Relaxed surfaces of MgBeZnTe3 (Cc)

Miller indices refer to the conventional cell with roughly a = 12.8 Å, b = 7.4 Å, c = 6.9 Å, beta = 90.1°. A slab's termination, or an adsorbate's site, needn't be the most stable one. Unless it was free, the lattice is the bulk crystal's, which may come from another functional.

A (100) slab (4 Be, 4 Mg, 12 Te and 4 Zn atoms), relaxed in r2SCAN+rVV10 with the first 8 atoms held:
24
Lattice="6.9854 0 0 0 7.4095 0 0 0 25.315" pbc="T T F"
Te 4.563 1.062 11.739
Be 2.089 1.166 11.665
Be 5.582 6.243 11.665
Te 1.07 6.348 11.739
Te 1.254 2.445 13.576
Te 4.747 4.965 13.576
Zn 5.604 2.475 13.709
Zn 2.111 4.935 13.709
Te 4.811 1.378 6.998
Te 1.319 6.031 6.998
Zn 2.459 0.767 7.793
Zn 5.952 6.642 7.793
Mg 5.537 2.403 9.464
Mg 2.044 5.007 9.464
Te 1.355 2.289 9.612
Te 4.848 5.12 9.612
Mg 2.063 1.33 16.024
Te 4.859 1.383 16.011
Te 1.366 6.026 16.011
Mg 5.556 6.079 16.024
Be 5.835 2.931 17.546
Be 2.343 4.479 17.546
Te 1.087 2.621 18.263
Te 4.58 4.788 18.263

A (010) slab (6 Be, 6 Mg, 18 Te and 6 Zn atoms), relaxed in r2SCAN+rVV10:
36
Lattice="6.9854 0 0 0.0089 12.8329 0 0 0 23.3104" pbc="T T F"
Te 1.059 2.248 7.023
Te 1.323 10.462 7.137
Te 1.5 6.53 7.263
Be 5.914 2.14 7.912
Mg 5.902 6.419 7.946
Zn 5.943 10.665 7.954
Mg 1.919 0.017 8.411
Te 4.757 0.108 8.38
Zn 1.93 4.246 8.481
Be 1.962 8.565 8.536
Te 4.655 4.054 8.578
Te 4.505 8.653 8.758
Te 1.002 8.642 10.824
Te 1.183 4.082 11.037
Be 5.511 8.572 11.017
Mg 5.487 0.04 11.106
Zn 5.528 4.211 11.099
Te 1.287 0.103 11.157
Mg 1.998 6.457 12.205
Te 4.784 6.52 12.154
Zn 2.04 10.627 12.211
Be 2.014 2.156 12.293
Te 4.68 10.498 12.273
Te 4.491 2.225 12.487
Te 1.008 2.236 14.552
Te 1.167 10.47 14.733
Be 5.45 2.149 14.775
Zn 5.428 10.662 14.829
Mg 5.416 6.433 14.899
Te 1.269 6.525 14.931
Mg 2.405 0.003 15.364
Zn 2.446 4.248 15.356
Be 2.426 8.557 15.398
Te 4.988 0.114 16.048
Te 4.811 4.045 16.173
Te 4.556 8.665 16.287

A (100) slab (4 Be, 4 Mg, 12 Te and 4 Zn atoms), relaxed in r2SCAN+rVV10 with the first 8 atoms held:
24
Lattice="6.9854 0 0 0 7.4095 0 0 0 24.906" pbc="T T F"
Te 1.254 2.445 11.197
Te 4.747 4.965 11.197
Zn 5.604 2.475 11.33
Zn 2.111 4.935 11.33
Mg 2.087 1.266 13.576
Te 4.86 1.422 13.642
Te 1.368 5.988 13.642
Mg 5.58 6.143 13.576
Te 1.461 2.138 7.041
Te 4.954 5.272 7.041
Mg 5.897 2.804 7.683
Mg 2.404 4.606 7.683
Be 2.068 1.212 9.208
Be 5.561 6.197 9.208
Te 4.565 1.055 9.361
Te 1.072 6.355 9.361
Be 5.58 2.496 15.755
Te 1.085 2.653 15.778
Te 4.578 4.757 15.778
Be 2.087 4.913 15.755
Zn 2.373 0.891 17.194
Zn 5.865 6.519 17.194
Te 4.82 1.37 17.777
Te 1.328 6.04 17.777

A (110) slab (4 Be, 4 Mg, 12 Te and 4 Zn atoms), relaxed in r2SCAN+rVV10 with the first 8 atoms held:
24
Lattice="6.9854 0 0 0.0045 7.4092 0 0 0 25.3079" pbc="T T F"
Te 4.747 6.01 11.394
Zn 2.111 6.11 11.487
Mg 5.576 1.251 11.563
Te 1.363 1.23 11.731
Te 1.254 4.75 13.577
Zn 5.604 4.88 13.617
Be 2.089 2.455 13.728
Te 4.563 2.467 13.855
Te 1.328 1.117 6.982
Te 4.575 6.099 7.337
Zn 5.891 0.843 7.755
Be 2.307 6.576 7.857
Mg 2.067 2.455 9.294
Te 4.851 2.671 9.286
Be 5.561 5.038 9.29
Te 1.074 5.084 9.265
Te 1.066 1.4 15.698
Te 4.858 6.355 15.679
Be 5.543 1.327 15.814
Mg 2.07 6.19 15.87
Zn 2.389 2.877 17.406
Mg 5.93 4.556 17.482
Te 4.778 2.143 17.973
Te 1.467 5.075 18.331

A (310) slab (6 Be, 6 Mg, 18 Te and 6 Zn atoms), relaxed in r2SCAN+rVV10 with the first 12 atoms held:
36
Lattice="6.9854 0 0 0.0045 12.8334 0 0 0 23.3357" pbc="T T F"
Te 4.747 6.336 10.865
Zn 2.111 6.377 10.994
Te 4.86 10.907 11.05
Be 2.089 2.091 11.108
Mg 2.087 10.74 11.07
Te 4.563 2.037 11.224
Te 1.254 4.154 12.125
Zn 5.604 4.246 12.225
Be 5.582 0.071 12.274
Te 1.07 0.198 12.286
Mg 5.58 8.547 12.336
Te 1.368 8.445 12.471
Te 4.913 12.752 6.97
Te 5.065 4.485 7.15
Te 4.632 8.443 7.403
Mg 2.517 4.389 7.919
Zn 2.589 12.734 7.899
Be 2.4 8.551 8.043
Te 1.234 10.585 8.394
Mg 5.517 2.126 8.549
Be 5.509 6.453 8.517
Zn 5.491 10.679 8.464
Te 1.072 6.636 8.554
Te 1.361 2.029 8.757
Te 4.729 12.733 14.574
Mg 2.021 4.303 14.849
Te 4.852 4.481 14.778
Be 2.023 8.514 14.847
Zn 2.013 12.807 14.782
Te 4.582 8.432 14.97
Zn 5.975 10.59 15.324
Be 5.948 6.516 15.361
Mg 6.054 2.11 15.509
Te 1.405 10.567 16.016
Te 1.156 6.617 16.102
Te 1.582 2.023 16.371
